Relaxed structures from a DFT study of these cases:
- Ir in place of one Si atom in the top plane of the Si-terminated C54-TiSi2(111) surface; axes a < b < c
- Ir in place of one Si atom 0.6 Å below the Si-terminated C54-TiSi2(111) surface; axes a < b < c
- Ir in place of one Si atom 3.1 Å below the Si-terminated C54-TiSi2(111) surface; axes a < b < c
- Ir in place of one Si atom 4.4 Å below the Si-terminated C54-TiSi2(111) surface; axes a < b < c

They can include metastable forms, forms that only their symmetry keeps from distorting, and reference structures, such as a clean host or a free molecule. Many lattices were held, and may come from another functional. Learned potentials proposed many of the starting structures, and made any amorphous part.

A slab (1 Ir, 35 Si and 18 Ti atoms), relaxed in rev-vdW-DF2 with the first 15 atoms held:
54
Lattice="7.6399 0 0 -3.5942 8.9087 0 0 0 24.4" pbc="T T F"
Si 1.923 2.756 5.5
Si -1.822 5.725 5.5
Si 2.073 8.695 5.5
Si 4.988 2.775 6.434
Si 1.243 5.744 6.434
Si -2.502 8.714 6.434
Ti 3.425 0.784 6.756
Ti -0.319 3.754 6.756
Ti 3.576 6.724 6.756
Ti 6.49 0.804 7.689
Ti 2.746 3.773 7.689
Ti -0.999 6.743 7.689
Si 1.183 1.783 8.011
Si 5.079 4.752 8.011
Si 1.334 7.722 8.011
Si 4.261 1.833 8.923
Si 0.515 4.801 8.926
Si 4.409 7.77 8.928
Si -1.101 2.856 9.217
Si 2.793 5.825 9.215
Si -0.951 8.802 9.207
Si 1.952 2.855 10.143
Si -1.794 5.812 10.134
Si 2.101 8.798 10.142
Ti 0.389 0.873 10.508
Ti 4.284 3.829 10.512
Ti 0.539 6.809 10.504
Ti 3.44 0.915 11.418
Ti -0.302 3.872 11.422
Ti 3.583 6.841 11.42
Si 5.784 1.84 11.73
Si 2.043 4.805 11.721
Si -1.725 7.778 11.675
Si 1.242 1.922 12.708
Si 5.136 4.886 12.695
Si 1.407 7.876 12.692
Si -0.232 5.904 12.996
Si 3.684 8.878 13.016
Si 3.511 2.914 13.058
Si -0.873 8.82 13.643
Si -1.054 2.98 13.745
Si 2.837 5.914 13.742
Ti -2.474 6.895 14.349
Ti 5.046 0.99 14.383
Ti 1.28 3.948 14.366
Ti 4.43 4.057 15.135
Ti 0.677 7.011 15.119
Ti 0.544 1.056 15.16
Si 2.992 8.092 15.518
Si -0.925 5.166 15.566
Si 2.896 2.252 15.776
Ir -0.908 8.839 15.914
Si -1.047 2.814 16.1
Si 2.822 5.763 16.113

A slab (1 Ir, 35 Si and 18 Ti atoms), relaxed in rev-vdW-DF2 with the first 15 atoms held:
54
Lattice="7.6399 0 0 -3.5942 8.9087 0 0 0 24.4" pbc="T T F"
Si 1.923 2.756 5.5
Si -1.822 5.725 5.5
Si 2.073 8.695 5.5
Si 4.988 2.775 6.434
Si 1.243 5.744 6.434
Si -2.502 8.714 6.434
Ti 3.425 0.784 6.756
Ti -0.319 3.754 6.756
Ti 3.576 6.724 6.756
Ti 6.49 0.804 7.689
Ti 2.746 3.773 7.689
Ti -0.999 6.743 7.689
Si 1.183 1.783 8.011
Si 5.079 4.752 8.011
Si 1.334 7.722 8.011
Si 4.26 1.833 8.92
Si 0.515 4.796 8.926
Si 4.413 7.762 8.937
Si -1.106 2.859 9.2
Si 2.801 5.836 9.217
Si -0.941 8.796 9.219
Si 1.96 2.857 10.127
Si -1.805 5.833 10.14
Si 2.096 8.786 10.151
Ti 0.393 0.882 10.489
Ti 4.287 3.834 10.513
Ti 0.54 6.788 10.525
Ti 3.449 0.898 11.436
Ti -0.325 3.877 11.396
Ti 3.582 6.829 11.468
Si 5.777 1.836 11.709
Si 1.992 4.831 11.674
Si -1.69 7.755 11.74
Si 1.307 2.011 12.674
Si 5.168 4.87 12.697
Si 1.202 7.849 12.713
Si 7.456 0.18 12.783
Si 3.554 2.929 12.975
Si -0.189 5.831 13.059
Si 2.957 5.588 13.716
Si 2.64 0.01 13.783
Si -1.015 2.922 13.754
Ti 4.959 1.07 14.353
Ti 1.267 3.873 14.421
Ti -2.377 6.794 14.45
Ir 2.868 7.86 14.438
Ti 0.452 0.932 15.149
Ti 4.373 3.908 15.16
Ti 0.642 6.854 15.251
Si 2.751 2.014 15.547
Si -0.93 4.94 15.557
Si 6.471 2.622 16.122
Si 2.982 5.907 16.067
Si -1.054 8.561 16.134

A slab (1 Ir, 35 Si and 18 Ti atoms), relaxed in rev-vdW-DF2 with the first 15 atoms held:
54
Lattice="7.6399 0 0 -3.5942 8.9087 0 0 0 24.4" pbc="T T F"
Si 1.923 2.756 5.5
Si -1.822 5.725 5.5
Si 2.073 8.695 5.5
Si 4.988 2.775 6.434
Si 1.243 5.744 6.434
Si -2.502 8.714 6.434
Ti 3.425 0.784 6.756
Ti -0.319 3.754 6.756
Ti 3.576 6.724 6.756
Ti 6.49 0.804 7.689
Ti 2.746 3.773 7.689
Ti -0.999 6.743 7.689
Si 1.183 1.783 8.011
Si 5.079 4.752 8.011
Si 1.334 7.722 8.011
Si 4.26 1.833 8.933
Si 0.518 4.794 8.925
Si 4.403 7.757 8.926
Si -1.104 2.868 9.198
Si 2.791 5.822 9.227
Si -0.962 8.8 9.209
Si -1.803 5.823 10.149
Si 2.106 8.774 10.139
Si 1.928 2.889 10.163
Ti 0.39 0.857 10.49
Ti 4.275 3.848 10.511
Ti 0.534 6.793 10.499
Ti 3.439 0.908 11.409
Ti -0.309 3.891 11.415
Ti 3.589 6.825 11.447
Si 5.813 1.861 11.637
Si -1.714 7.785 11.709
Si 2.034 4.847 11.827
Si 1.199 1.888 12.699
Si 5.103 4.899 12.727
Si 1.396 7.759 12.7
Si 3.444 2.957 12.98
Si -0.241 5.886 12.993
Si 3.646 8.851 12.979
Si -0.945 8.881 13.747
Si -1.077 2.994 13.755
Ti 4.984 1.018 14.039
Si 2.825 5.881 14.173
Ti 1.243 3.876 14.334
Ti -2.437 6.934 14.383
Ti 4.377 3.881 15.14
Ti 0.434 0.94 15.156
Ti 0.559 6.948 15.155
Si -0.967 4.986 15.507
Si 2.863 7.982 15.532
Si 2.728 2.047 15.641
Si 6.454 2.639 16.178
Si -1.075 8.614 16.206
Ir 4.845 0.779 16.336

A slab (1 Ir, 35 Si and 18 Ti atoms), relaxed in rev-vdW-DF2 with the first 15 atoms held:
54
Lattice="7.6399 0 0 -3.5942 8.9087 0 0 0 24.4" pbc="T T F"
Si 1.923 2.756 5.5
Si -1.822 5.725 5.5
Si 2.073 8.695 5.5
Si 4.988 2.775 6.434
Si 1.243 5.744 6.434
Si -2.502 8.714 6.434
Ti 3.425 0.784 6.756
Ti -0.319 3.754 6.756
Ti 3.576 6.724 6.756
Ti 6.49 0.804 7.689
Ti 2.746 3.773 7.689
Ti -0.999 6.743 7.689
Si 1.183 1.783 8.011
Si 5.079 4.752 8.011
Si 1.334 7.722 8.011
Si 4.254 1.835 8.929
Si 0.501 4.789 8.926
Si 4.414 7.763 8.926
Si -1.107 2.847 9.238
Si 2.771 5.817 9.178
Si -0.944 8.794 9.23
Si 1.949 2.857 10.147
Si 2.094 8.799 10.14
Si -1.802 5.85 10.151
Ti 0.397 0.867 10.517
Ti 4.28 3.85 10.507
Ti 0.544 6.796 10.51
Ti 3.457 0.938 11.433
Ti -0.307 3.883 11.426
Ti 3.574 6.799 11.357
Si 2.031 4.806 11.742
Si 5.885 1.72 11.848
Si -1.751 7.836 11.786
Si 5.165 4.904 12.701
Si 1.415 7.911 12.662
Si 1.232 1.903 12.755
Si 3.537 2.968 13.004
Si -0.21 5.947 12.981
Ir 3.728 8.792 13.068
Si 2.919 5.968 13.74
Si 2.72 0.033 13.764
Si -0.992 2.999 13.799
Ti 5.057 0.998 14.387
Ti 1.344 3.979 14.378
Ti -2.374 6.912 14.452
Ti 4.425 4.042 15.148
Ti 0.675 6.98 15.144
Ti 0.559 1.12 15.243
Si 3.005 8.098 15.435
Si 2.869 2.155 15.527
Si -0.885 5.067 15.487
Si 2.827 5.779 16.101
Si -0.925 8.715 16.107
Si 6.494 2.738 16.155

A slab (1 Ir, 35 Si and 18 Ti atoms), relaxed in rev-vdW-DF2 with the first 15 atoms held:
54
Lattice="7.6399 0 0 -3.5942 8.9087 0 0 0 24.4" pbc="T T F"
Si 1.923 2.756 5.5
Si -1.822 5.725 5.5
Si 2.073 8.695 5.5
Si 4.988 2.775 6.434
Si 1.243 5.744 6.434
Si -2.502 8.714 6.434
Ti 3.425 0.784 6.756
Ti -0.319 3.754 6.756
Ti 3.576 6.724 6.756
Ti 6.49 0.804 7.689
Ti 2.746 3.773 7.689
Ti -0.999 6.743 7.689
Si 1.183 1.783 8.011
Si 5.079 4.752 8.011
Si 1.334 7.722 8.011
Si 4.247 1.835 8.941
Si 0.515 4.807 8.906
Si 4.39 7.753 8.933
Si -1.109 2.84 9.192
Si -0.958 8.793 9.218
Si 2.775 5.77 9.298
Si -1.788 5.862 10.136
Si 2.096 8.788 10.149
Si 1.932 2.912 10.166
Ti 0.4 0.854 10.5
Ti 4.311 3.856 10.515
Ti 0.583 6.774 10.54
Ti 3.439 0.93 11.413
Ti -0.372 3.894 11.368
Ti 3.611 6.851 11.452
Si 5.791 1.836 11.73
Si -1.668 7.789 11.758
Ir 1.998 4.521 12.136
Si 1.269 2.047 12.653
Si 5.212 4.973 12.75
Si 1.427 7.914 12.735
Si 7.296 0.014 12.997
Si 3.667 2.952 13.021
Si -0.038 5.9 12.997
Si 2.725 0.059 13.745
Si -1 2.967 13.755
Si 2.887 6.047 13.79
Ti 5.066 1.025 14.385
Ti -2.414 6.999 14.408
Ti 1.324 4.009 14.64
Ti 0.553 1.123 15.105
Ti 4.442 4.041 15.187
Ti 0.688 7.056 15.192
Si 2.866 2.173 15.548
Si -0.901 5.151 15.457
Si 3.009 8.143 15.528
Si -1.068 2.819 16.126
Si 2.877 5.814 16.14
Si -0.938 8.768 16.106
